Relaxed structures from a DFT study of an N vacancy near the interface of Si3N4 on Si(111)

They can include metastable forms and reference structures, such as a clean host or a free molecule. Learned potentials proposed many of the starting structures, and made any amorphous part.

A periodic cell (H25N82Si172, charge +1), relaxed in r2SCAN:
279
Lattice="11.5491 0 0 0 13.3358 0 -0.9832 0.6514 26.3475" pbc="T T T"
Si 1.601 3.364 0.501
Si 11.165 6.701 0.498
Si 7.42 6.478 0.641
Si 3.607 6.911 0.566
Si 5.681 10.133 0.634
Si 11.212 0.289 0.735
Si 1.78 10.18 0.658
Si 3.488 0.155 0.766
Si 5.251 3.582 0.779
Si 9.31 10.204 0.91
Si 9.334 3.367 1.03
Si 7.489 0.156 1.137
Si 1.648 5.664 1.193
Si 11.318 9.001 1.284
Si 7.467 8.844 1.424
Si 3.677 9.082 1.448
Si 1.567 12.384 1.503
Si 5.471 12.35 1.48
Si 3.462 2.346 1.594
Si 7.252 2.45 1.633
Si 5.4 5.744 1.599
Si 11.317 2.387 1.731
Si 9.367 5.64 1.652
Si 9.426 12.388 1.797
Si 1.677 5.677 3.681
Si 11.328 9.009 3.732
Si 3.638 9.043 3.812
Si 7.447 8.972 3.82
Si 5.489 12.379 3.842
Si 3.552 2.368 3.934
Si 5.5 5.735 3.945
Si 1.632 12.385 3.873
Si 7.386 2.403 3.965
Si 11.307 2.367 4.04
Si 9.373 5.697 3.982
Si 9.427 12.372 4.079
Si 1.696 7.895 4.539
Si 9.403 7.943 4.636
Si 7.419 11.241 4.605
Si 3.577 11.261 4.604
Si 5.483 1.255 4.7
Si 3.559 4.598 4.661
Si 7.421 4.612 4.731
Si 11.334 4.61 4.681
Si 5.518 7.951 4.697
Si 11.334 11.202 4.694
Si 1.668 1.24 4.764
Si 9.332 1.286 4.755
Si 1.699 7.906 6.935
Si -0.245 4.601 7.042
Si 3.588 4.591 7.041
Si 9.385 7.939 6.998
Si 5.517 7.956 7.045
Si -0.229 11.267 7.031
Si 3.599 11.274 6.951
Si 7.414 11.277 6.979
Si 1.68 1.264 7.106
Si 5.515 1.273 7.054
Si 9.341 1.275 7.104
Si 7.447 4.61 7.071
Si 1.698 10.143 7.715
Si 9.355 10.175 7.714
Si -0.229 6.824 7.766
Si 3.606 6.805 7.806
Si 7.44 6.839 7.797
Si 5.501 10.187 7.805
Si 3.615 13.464 7.807
Si 1.659 3.501 7.87
Si 5.535 3.499 7.863
Si 9.363 3.491 7.874
Si -0.261 13.507 7.851
Si 7.408 13.485 7.875
Si 1.699 10.185 10.037
Si 9.358 10.185 10.035
Si -0.223 6.82 10.113
Si 7.424 6.834 10.143
Si 3.64 13.466 10.14
Si 1.655 3.519 10.24
Si 9.352 3.478 10.25
Si 3.632 6.787 10.171
Si 5.504 10.196 10.166
Si -0.251 13.552 10.219
Si 5.576 3.508 10.251
Si 7.406 13.489 10.27
Si -0.243 9.084 10.707
Si 3.62 2.362 10.843
Si 3.566 9.029 10.828
Si 7.454 9.072 10.833
Si 9.361 5.74 10.87
Si 1.699 12.401 10.878
Si 9.376 12.37 10.889
Si 1.692 5.757 11.014
Si -0.271 2.444 11.121
Si 5.555 5.725 11.101
Si 5.481 12.367 11.122
Si 7.451 2.354 11.178
Si -0.263 9.099 12.992
Si 3.619 2.365 13.139
Si 3.489 9.063 13.136
Si 7.413 9.097 13.149
Si 9.362 5.817 13.188
Si 9.387 12.361 13.21
Si 1.681 12.475 13.213
Si 1.79 5.818 13.4
Si -0.284 2.586 13.548
Si 5.6 5.752 13.544
Si 5.414 12.331 13.561
Si 7.476 2.325 13.661
Si 9.378 8.062 13.858
Si -0.189 11.273 13.881
Si 1.676 1.388 14.039
Si 5.448 8.107 13.98
Si 7.461 11.258 14.029
Si 3.658 4.497 14.094
Si 1.544 8.078 14.059
Si -0.24 5.046 14.188
Si 3.398 11.142 14.157
Si 9.547 1.092 14.285
Si 5.323 1.223 14.349
Si 7.632 4.687 14.347
H 7.648 11.048 15.499
N 9.696 8.243 15.576
N 5.406 8.72 15.6
N 0.162 11.247 15.623
N 3.565 3.906 15.707
N 1.954 1.497 15.752
H 7.076 2.248 15.814
N -0.534 5.887 15.803
N 1.054 8.45 15.783
N 3.012 10.475 15.798
H 9.392 9.141 15.944
N 9.878 13.63 15.852
N 4.774 1.243 16.083
N 8.065 4.88 16.053
H 6.166 8.386 16.19
Si 3.352 2.272 16.328
Si -0.406 7.634 16.288
Si 1.345 10.127 16.307
H 1.549 0.809 16.393
H -0.368 3.151 16.634
Si 9.712 5.041 16.611
Si 4.316 9.592 16.594
Si -0.555 12.437 16.645
N 7.109 2.347 16.829
N 10.219 3.407 16.825
N 7.062 13.07 17.245
Si 8.791 13.399 17.184
Si 7.07 4.031 17.293
Si 4.025 4.439 17.296
Si 5.948 1.197 17.379
H 3.224 7.646 17.45
H 8.192 7.836 17.489
N 5.613 4.731 17.589
N 5.238 10.596 17.639
H 3.528 12.481 17.565
H 1.959 5.399 17.703
N 3.667 8.511 17.748
N 9.703 11.965 17.659
N 0.676 13.08 17.732
N 3.28 2.905 17.913
N 10.856 8.179 18.022
N 1.021 10.417 18.011
Si 6.624 11.551 17.985
N 2.9 5.543 18.053
N 9.62 5.82 18.147
H 0.341 0.583 18.2
Si 9.591 2.78 18.28
N 9.355 1.102 18.426
Si 9.298 7.444 18.353
N 7.88 10.408 18.44
N 3.239 12.187 18.494
N 8.126 3.692 18.68
Si 1.578 11.949 18.701
H 10.279 5.458 18.828
N 5.144 1.459 19.039
Si 0.101 9.36 19.015
H 0.133 3.56 19.131
Si 4.472 11.171 19.136
Si 9.265 11.248 19.11
N 6.144 8.128 19.3
Si 4.439 8.373 19.251
N -0.638 2.97 19.412
Si 3.775 2.57 19.474
N 5.904 12.086 19.45
H 7.321 1.084 19.567
Si 7.361 9.295 19.562
Si 3.072 5.585 19.756
Si 8.694 0.692 19.938
H 1.653 1.733 19.917
N 8.512 7.827 19.935
N 10.364 10.187 19.979
N 3.713 7.137 20.144
Si 7.765 4.247 20.221
N 4.134 9.814 20.203
Si 5.604 13.592 20.171
N 4.069 4.188 20.318
N 1.181 9.001 20.34
N 8.612 12.349 20.292
N 1.54 11.95 20.439
N 2.439 1.992 20.509
N 6.621 5.535 20.5
N 1.514 6.099 20.545
Si 6.882 7.147 20.498
H 9.132 7.976 20.738
Si 2.182 7.682 20.814
Si 10.355 3.196 20.99
N 9.25 4.553 20.987
N 7.249 9.949 21.108
N 9.159 1.848 21.155
N 6.742 3.266 21.255
Si 5.492 4.449 21.278
N 4.385 12.965 21.255
Si 1.396 10.473 21.37
N 6.592 0.628 21.598
Si 2.797 12.486 21.604
Si 7.744 11.535 21.667
N 0.301 3.911 21.799
Si 10.244 10.131 21.753
Si 0.653 5.566 21.92
Si 7.597 1.972 21.973
Si 3.795 9.587 21.958
Si 2.048 1.919 22.214
Si 6.712 8.791 22.325
N 2.81 10.901 22.321
N 2.704 8.245 22.356
N 0.174 10.463 22.511
Si 9.397 5.061 22.57
N 10.702 6.196 22.564
N 9.115 11.158 22.577
Si 5.499 13.077 22.57
N 9.657 8.688 22.692
N 2.408 13.635 22.763
N 5.153 9.3 22.9
N 6.486 11.768 22.949
N 5.141 4.97 22.963
H 2.602 5.479 23.104
N 0.568 1.901 23.187
N 3.305 2.648 23.27
N 1.683 5.875 23.296
N 8.011 5.62 23.373
Si 0.07 3.51 23.499
N 9.917 3.65 23.456
Si 10.509 7.498 23.648
N 7.786 1.929 23.674
Si 8.914 9.88 23.733
Si 6.386 5.834 23.758
Si 1.985 7.541 23.771
N 7.321 9.356 23.942
Si 5.952 10.442 23.944
Si 3.288 1.012 24.031
N 4.96 13.845 24.013
Si 4.305 3.783 24.081
N 0.446 8.223 24.135
Si 0.2 9.961 24.168
Si 6.341 1.488 24.558
Si 9.104 2.663 24.61
Si 0.571 1.684 24.898
N 5.543 2.922 24.904
N 10.162 10.139 24.871
H 3.923 7.959 24.973
H 2.007 11.24 24.968
Si 8.422 5.731 25.102
N 9.699 6.919 25.147
H 4.947 12.044 25.075
N 0.631 3.463 25.165
N 2.981 7.632 25.168
N 1.12 10.854 25.267
N 5.051 11.042 25.26
H 10.096 11.058 25.291
N 2.145 0.956 25.378
N 10.33 1.457 25.354
H 6.178 3.573 25.363
H 3.336 5.539 25.368
N 6.727 6.349 25.359
N 3.859 4.674 25.451
N 8.537 4.044 25.62
H 7.716 13.339 25.597
H 8.102 11.201 25.81
N 7.092 0.758 25.855

A periodic cell (H25N82Si172, charge -1), relaxed in r2SCAN:
279
Lattice="11.5491 0 0 0 13.3358 0 -0.9832 0.6514 26.3475" pbc="T T T"
Si 1.605 3.38 0.493
Si 7.439 6.501 0.514
Si 11.141 6.671 0.486
Si 3.618 6.92 0.553
Si 1.767 10.181 0.624
Si 5.685 10.178 0.641
Si 11.215 0.304 0.735
Si 5.269 3.598 0.706
Si 3.491 0.178 0.763
Si 9.308 10.23 0.906
Si 9.332 3.382 0.995
Si 7.484 0.177 1.145
Si 1.65 5.682 1.181
Si 11.306 8.998 1.243
Si 7.468 8.852 1.387
Si 3.676 9.1 1.422
Si 5.437 5.758 1.542
Si 1.571 12.388 1.485
Si 5.466 12.379 1.502
Si 3.483 2.375 1.571
Si 7.252 2.471 1.604
Si 9.334 5.653 1.63
Si 11.315 2.408 1.715
Si 9.427 12.408 1.796
Si 1.684 5.687 3.669
Si 11.332 9.016 3.704
Si 7.455 8.986 3.787
Si 3.644 9.057 3.789
Si 3.564 2.386 3.913
Si 7.391 2.42 3.94
Si 5.516 5.745 3.899
Si 1.64 12.394 3.856
Si 5.496 12.4 3.853
Si 11.31 2.382 4.023
Si 9.368 5.708 3.955
Si 9.434 12.389 4.075
Si 1.703 7.908 4.524
Si 3.575 4.615 4.646
Si 9.408 7.954 4.618
Si 3.585 11.272 4.597
Si 7.429 11.25 4.597
Si 1.676 1.255 4.742
Si 5.493 1.277 4.7
Si 9.336 1.304 4.746
Si 7.425 4.624 4.724
Si 11.333 4.625 4.668
Si 5.529 7.958 4.668
Si 11.342 11.209 4.681
Si 1.716 7.914 6.922
Si 3.616 11.283 6.941
Si -0.235 4.606 7.031
Si 3.607 4.597 7.032
Si 9.399 7.947 6.982
Si 5.533 7.96 7.02
Si -0.214 11.273 7.019
Si 7.43 11.287 6.97
Si 1.694 1.272 7.088
Si 5.53 1.288 7.054
Si 9.352 1.285 7.094
Si 7.458 4.616 7.066
Si 1.717 10.152 7.706
Si 9.368 10.182 7.709
Si -0.212 6.829 7.755
Si 3.625 6.811 7.799
Si 7.455 6.847 7.789
Si 5.519 10.19 7.79
Si -0.248 13.515 7.842
Si 3.628 13.474 7.801
Si 1.673 3.507 7.863
Si 5.55 3.508 7.878
Si 9.374 3.496 7.878
Si 7.422 13.496 7.875
Si 1.729 10.194 10.027
Si 9.378 10.188 10.03
Si -0.198 6.82 10.101
Si 7.449 6.836 10.137
Si 5.529 10.195 10.15
Si 3.657 13.472 10.137
Si 1.67 3.515 10.239
Si 3.662 6.787 10.167
Si -0.235 13.555 10.212
Si 5.603 3.508 10.273
Si 9.362 3.472 10.257
Si 7.426 13.501 10.273
Si -0.213 9.089 10.679
Si 3.596 9.03 10.821
Si 7.474 9.072 10.838
Si 3.638 2.365 10.856
Si 9.387 5.739 10.863
Si 1.716 12.408 10.881
Si 9.394 12.374 10.89
Si 1.72 5.755 11.008
Si -0.259 2.441 11.134
Si 5.588 5.731 11.116
Si 5.502 12.365 11.109
Si 7.471 2.351 11.232
Si -0.219 9.1 12.956
Si 3.535 9.062 13.128
Si 3.65 2.353 13.155
Si 9.403 5.809 13.177
Si 7.446 9.088 13.158
Si 9.407 12.36 13.213
Si 1.698 12.482 13.22
Si 1.827 5.804 13.393
Si 5.437 12.307 13.543
Si -0.284 2.57 13.572
Si 5.664 5.757 13.567
Si 7.493 2.301 13.754
Si 9.432 8.06 13.822
Si -0.172 11.265 13.876
Si 1.592 8.077 14.027
Si 5.482 8.117 14.02
Si 7.486 11.249 14.028
Si 1.692 1.399 14.056
Si 3.716 4.499 14.091
Si 3.414 11.142 14.149
Si -0.208 5.035 14.19
Si 9.548 1.062 14.347
Si 5.339 1.174 14.369
Si 7.713 4.675 14.39
N 9.806 8.252 15.505
H 7.657 11.059 15.501
N 5.417 8.754 15.629
N 0.161 11.219 15.612
N 3.656 3.912 15.715
N 1.127 8.444 15.735
N 1.963 1.541 15.771
N -0.466 5.85 15.797
N 3.022 10.502 15.781
H 6.42 2.749 15.911
H 9.425 9.08 15.949
N 9.846 13.552 15.888
N 4.758 1.162 16.083
N 8.171 4.91 16.069
H 6.197 8.484 16.227
Si 3.401 2.266 16.326
Si -0.326 7.624 16.259
Si 1.365 10.123 16.298
H 1.541 0.861 16.411
Si 4.301 9.615 16.62
H -0.37 2.994 16.654
Si 9.838 4.972 16.674
Si -0.588 12.354 16.677
N 10.223 3.285 16.829
N 6.736 2.672 16.874
Si 8.766 13.291 17.228
Si 3.905 4.502 17.32
N 7.033 13.073 17.313
Si 5.917 1.254 17.421
Si 7.14 4.325 17.423
H 8.456 7.727 17.38
H 3.015 7.777 17.45
H 3.532 12.428 17.606
N 5.489 5.092 17.654
N 5.202 10.619 17.666
N 9.643 11.83 17.656
N 0.629 13.054 17.741
H 1.778 5.36 17.767
N 3.567 8.572 17.751
N 3.35 2.922 17.904
N -0.567 8.133 17.944
N 1.016 10.422 17.991
N 2.733 5.524 18.07
Si 6.623 11.481 18.089
H 0.275 0.549 18.212
N 9.959 5.716 18.208
Si 9.6 2.679 18.316
Si 9.457 7.329 18.371
N 9.32 1.004 18.459
N 3.223 12.169 18.539
N 7.782 10.241 18.582
N 8.174 3.611 18.719
Si 6.505 6.208 18.676
Si 1.555 11.943 18.717
H 9.707 5.171 19.018
N 6.072 7.916 18.954
Si 0.119 9.325 18.982
N 5.101 1.436 19.065
Si 9.195 11.09 19.118
H 0.038 3.586 19.177
Si 4.432 8.327 19.215
Si 4.453 11.134 19.189
N -0.62 2.86 19.441
Si 3.759 2.571 19.501
N 5.893 12.034 19.548
H 7.283 1.002 19.575
Si 7.35 8.875 19.602
Si 2.996 5.567 19.774
N 8.697 7.803 19.797
H 1.585 1.833 19.915
Si 8.637 0.579 19.982
N 10.392 10.137 19.962
N 3.656 7.115 20.1
Si 7.748 4.253 20.241
N 4.178 9.748 20.236
Si 5.574 13.58 20.196
N 4.033 4.188 20.295
N 6.556 5.517 20.301
N 1.195 9.003 20.316
N 8.511 12.215 20.274
N 2.408 1.985 20.495
N 1.488 11.959 20.45
N 1.48 6.093 20.57
H 9.052 7.673 20.735
Si 2.163 7.674 20.806
Si 10.332 3.128 21.012
N 9.275 4.517 20.965
N 9.126 1.779 21.161
Si 5.493 4.527 21.238
N 7.088 9.525 21.188
N 6.754 3.316 21.322
N 4.339 12.964 21.262
Si 1.343 10.467 21.357
N 6.518 0.682 21.611
Si 7.592 11.244 21.578
Si 2.756 12.49 21.616
Si 10.189 9.995 21.725
N 0.322 3.874 21.798
Si 0.656 5.535 21.94
Si 7.57 1.977 21.985
Si 3.764 9.569 21.994
Si 2.043 1.95 22.212
N 2.759 10.889 22.302
N 2.672 8.223 22.354
Si 9.392 5.056 22.542
N 0.111 10.396 22.49
N 9.002 11 22.482
N -0.827 6.154 22.583
Si 6.549 8.573 22.616
Si 5.473 13.079 22.561
N 9.616 8.598 22.753
N 2.403 13.658 22.772
N 5.152 5.09 22.896
N 6.407 11.705 22.851
H 2.619 5.485 23.113
N 5.029 9.304 23.062
N 0.567 1.893 23.202
N 3.329 2.682 23.246
N 8.025 5.626 23.309
N 1.689 5.853 23.313
N 9.906 3.615 23.419
Si 6.416 6.261 23.443
Si 0.058 3.501 23.496
N 7.802 1.881 23.68
Si 10.491 7.434 23.684
Si 8.853 9.815 23.731
Si 1.962 7.524 23.773
Si 3.302 1.057 24.016
Si 4.38 3.877 23.99
Si 5.9 10.483 23.97
N 4.964 13.851 24.02
N 7.254 9.4 24.073
N 0.419 8.192 24.166
Si 0.147 9.929 24.152
Si 6.338 1.513 24.549
Si 9.095 2.654 24.593
N 5.592 2.985 24.835
N 10.112 10.154 24.848
Si 0.576 1.691 24.905
H 3.899 8.002 24.939
H 1.969 11.217 24.916
Si 8.331 5.707 25.01
H 4.945 12.152 25.105
N 0.613 3.471 25.168
H 6.289 3.65 25.171
N 6.727 6.426 25.245
N 9.679 6.852 25.164
N 2.971 7.65 25.161
N 1.082 10.845 25.233
H 10.052 11.091 25.228
H 3.361 5.567 25.328
N 5.049 11.15 25.288
N 2.161 0.983 25.379
N 10.333 1.454 25.36
N 3.852 4.683 25.401
N 8.511 4.033 25.591
H 7.674 13.344 25.599
H 8.107 11.267 25.822
N 7.063 0.771 25.863

A periodic cell (H25N82Si172, net moment 1 μB), relaxed in r2SCAN:
279
Lattice="11.5491 0 0 0 13.3358 0 -0.9832 0.6514 26.3475" pbc="T T T"
Si 1.602 3.388 0.506
Si 7.442 6.506 0.521
Si 11.144 6.678 0.488
Si 3.615 6.929 0.574
Si 1.754 10.189 0.631
Si 11.203 0.307 0.735
Si 5.272 3.611 0.713
Si 5.673 10.184 0.652
Si 3.483 0.183 0.754
Si 9.298 10.236 0.911
Si 9.339 3.382 0.976
Si 7.469 0.176 1.144
Si 1.648 5.689 1.192
Si 11.297 9.004 1.249
Si 7.46 8.858 1.39
Si 3.664 9.111 1.433
Si 1.562 12.397 1.485
Si 5.453 12.384 1.51
Si 3.484 2.379 1.566
Si 7.256 2.476 1.593
Si 9.337 5.652 1.625
Si 5.439 5.767 1.551
Si 11.313 2.41 1.716
Si 9.415 12.415 1.797
Si 1.679 5.695 3.675
Si 11.326 9.022 3.707
Si 7.448 8.99 3.789
Si 3.635 9.065 3.798
Si 3.56 2.392 3.91
Si 7.389 2.426 3.933
Si 5.513 5.752 3.905
Si 1.632 12.402 3.857
Si 5.485 12.405 3.86
Si 11.304 2.388 4.024
Si 9.365 5.711 3.952
Si 9.426 12.395 4.076
Si 1.696 7.916 4.53
Si 3.57 4.62 4.643
Si 9.402 7.957 4.615
Si 3.574 11.279 4.604
Si 7.421 11.255 4.596
Si 1.671 1.262 4.74
Si 5.488 1.285 4.695
Si 9.33 1.31 4.745
Si 7.422 4.628 4.721
Si 11.329 4.63 4.667
Si 5.522 7.965 4.671
Si 11.334 11.216 4.681
Si 1.707 7.923 6.928
Si 3.604 11.288 6.948
Si 5.522 1.294 7.049
Si -0.241 4.613 7.029
Si 3.598 4.604 7.029
Si 5.526 7.966 7.021
Si 9.395 7.952 6.979
Si -0.223 11.279 7.021
Si 7.422 11.289 6.969
Si 1.686 1.279 7.086
Si 9.346 1.291 7.092
Si 7.453 4.622 7.063
Si 1.705 10.16 7.717
Si 9.36 10.185 7.709
Si -0.218 6.835 7.758
Si 3.617 6.818 7.797
Si 7.451 6.854 7.781
Si 5.51 10.195 7.791
Si -0.254 13.521 7.839
Si 3.619 13.481 7.8
Si 1.666 3.513 7.86
Si 5.542 3.515 7.868
Si 9.369 3.502 7.871
Si 7.414 13.499 7.865
Si 1.715 10.204 10.04
Si 9.367 10.191 10.031
Si -0.201 6.826 10.106
Si 7.45 6.847 10.127
Si 3.647 13.478 10.136
Si 1.661 3.522 10.237
Si 9.36 3.481 10.249
Si 3.652 6.797 10.164
Si 5.518 10.197 10.151
Si -0.242 13.561 10.21
Si 5.589 3.519 10.26
Si 7.415 13.497 10.26
Si -0.227 9.092 10.69
Si 3.627 2.372 10.848
Si 3.583 9.037 10.825
Si 7.463 9.077 10.843
Si 9.382 5.745 10.861
Si 1.707 12.421 10.893
Si 9.386 12.379 10.882
Si 1.717 5.759 11.013
Si -0.267 2.445 11.13
Si 5.588 5.746 11.093
Si 5.491 12.368 11.102
Si 7.461 2.355 11.188
Si -0.233 9.104 12.969
Si 3.636 2.371 13.147
Si 3.513 9.066 13.134
Si 9.411 5.815 13.176
Si 7.435 9.093 13.165
Si 9.397 12.358 13.203
Si 1.687 12.507 13.237
Si 1.833 5.806 13.403
Si 5.673 5.785 13.536
Si 5.424 12.301 13.533
Si -0.297 2.57 13.571
Si 7.489 2.3 13.683
Si 9.417 8.06 13.841
Si -0.181 11.274 13.879
Si 1.573 8.076 14.041
Si 5.465 8.136 14.029
Si 7.479 11.255 14.027
Si 1.688 1.433 14.078
Si 3.752 4.521 14.071
Si 3.393 11.149 14.149
Si -0.203 5.024 14.185
Si 9.535 1.055 14.335
Si 5.318 1.171 14.338
Si 7.703 4.667 14.348
N 9.766 8.218 15.54
H 7.651 11.062 15.499
N 0.131 11.217 15.619
N 3.8 3.943 15.705
N 5.376 8.747 15.651
N 1.965 1.644 15.795
H 6.762 2.389 15.806
N -0.471 5.833 15.804
N 1.097 8.441 15.754
N 2.99 10.514 15.784
N 9.814 13.555 15.888
H 9.419 9.074 15.961
N 4.746 1.146 16.065
N 8.169 4.821 16.063
H 6.163 8.495 16.247
Si 3.447 2.309 16.317
Si -0.349 7.607 16.277
Si 1.336 10.124 16.304
H 1.539 0.973 16.443
Si 4.258 9.628 16.626
H -0.334 2.988 16.658
Si 9.838 4.955 16.664
Si -0.616 12.356 16.678
N 6.883 2.423 16.818
N 10.279 3.298 16.895
Si 8.738 13.284 17.227
Si 7.203 4.023 17.302
Si 4.086 4.513 17.302
N 7.01 13.003 17.303
Si 5.895 1.129 17.404
H 8.355 7.685 17.422
H 3 7.782 17.477
N 5.764 5.001 17.64
H 3.487 12.439 17.583
H 2.01 5.403 17.684
N 5.159 10.613 17.693
N 9.618 11.828 17.662
N 0.599 13.067 17.74
N 3.503 8.613 17.768
N 3.464 2.981 17.892
N 2.948 5.594 18.032
N -0.598 8.12 17.974
N 0.986 10.428 17.999
Si 6.602 11.439 18.097
H 0.222 0.543 18.227
N 9.761 5.726 18.179
Si 9.636 2.666 18.353
Si 9.413 7.359 18.386
N 9.289 1.002 18.461
N 3.192 12.211 18.529
N 7.761 10.209 18.587
N 8.162 3.628 18.69
Si 1.526 11.952 18.714
N 5.111 1.417 19.038
H 10.186 5.273 18.978
Si 5.816 6.19 18.959
N 6.011 7.922 18.967
Si 0.091 9.338 18.998
Si 9.167 11.08 19.121
H 0.161 3.389 19.248
Si 4.366 8.437 19.234
Si 4.421 11.194 19.208
Si 3.798 2.595 19.501
N -0.626 2.811 19.512
N 5.891 12.038 19.546
H 7.269 0.985 19.581
Si 7.323 8.854 19.622
Si 3.13 5.648 19.759
N 8.658 7.788 19.822
Si 8.624 0.562 19.989
H 1.831 1.413 19.951
N 10.359 10.133 19.968
Si 7.798 4.26 20.228
N 3.631 7.238 20.17
Si 5.575 13.58 20.195
N 4.09 4.192 20.323
N 6.606 5.515 20.307
N 1.156 9.025 20.335
N 4.135 9.828 20.261
N 8.484 12.201 20.277
N 1.468 11.978 20.449
N 2.448 2.034 20.471
N 1.522 6.089 20.548
Si 2.112 7.703 20.846
H 9.035 7.694 20.756
N 9.315 4.516 20.95
Si 10.341 3.095 21.089
N 9.112 1.755 21.169
N 7.048 9.518 21.195
N 4.325 12.941 21.24
N 6.806 3.32 21.312
Si 5.54 4.492 21.283
Si 1.312 10.494 21.375
N 6.484 0.699 21.616
Si 7.565 11.235 21.585
Si 2.735 12.511 21.621
Si 10.166 9.991 21.733
N 0.393 3.862 21.82
Si 0.704 5.532 21.935
Si 7.572 1.958 21.995
Si 3.724 9.605 22.023
Si 2.018 2.029 22.196
N 2.72 10.927 22.332
N 2.622 8.274 22.385
Si 9.403 5.071 22.525
N 0.079 10.412 22.501
N 8.973 10.985 22.485
N -0.797 6.144 22.581
Si 6.512 8.58 22.632
Si 5.443 13.08 22.557
N 2.388 13.718 22.727
N 9.603 8.586 22.753
N 5.183 5.091 22.904
N 6.386 11.712 22.852
H 2.653 5.529 23.133
N 4.999 9.319 23.075
N 0.548 1.898 23.21
N 3.307 2.726 23.247
N 8.042 5.643 23.299
N 1.713 5.878 23.317
N 9.907 3.583 23.354
Si 0.068 3.513 23.515
Si 6.43 6.273 23.463
N 7.79 1.874 23.686
Si 10.494 7.429 23.684
Si 8.832 9.801 23.737
Si 1.95 7.548 23.802
Si 3.273 1.086 23.996
Si 4.377 3.893 24.002
Si 5.882 10.496 23.983
N 4.931 13.865 24.003
N 7.229 9.401 24.078
N 0.403 8.204 24.181
Si 0.124 9.939 24.165
Si 6.317 1.506 24.549
Si 9.098 2.646 24.575
N 5.582 2.984 24.832
Si 0.557 1.689 24.907
N 10.086 10.15 24.853
H 1.94 11.24 24.916
Si 8.346 5.709 25.009
H 3.882 8.049 24.959
H 4.923 12.164 25.116
N 0.596 3.479 25.179
H 6.28 3.643 25.177
N 6.74 6.426 25.248
N 9.688 6.849 25.164
N 2.966 7.667 25.181
N 1.059 10.858 25.238
H 10.016 11.085 25.235
H 3.388 5.602 25.336
N 5.033 11.163 25.297
N 2.147 0.988 25.367
N 10.32 1.454 25.353
N 3.867 4.711 25.407
N 8.536 4.032 25.566
H 7.647 13.324 25.596
H 8.094 11.27 25.826
N 7.027 0.745 25.856
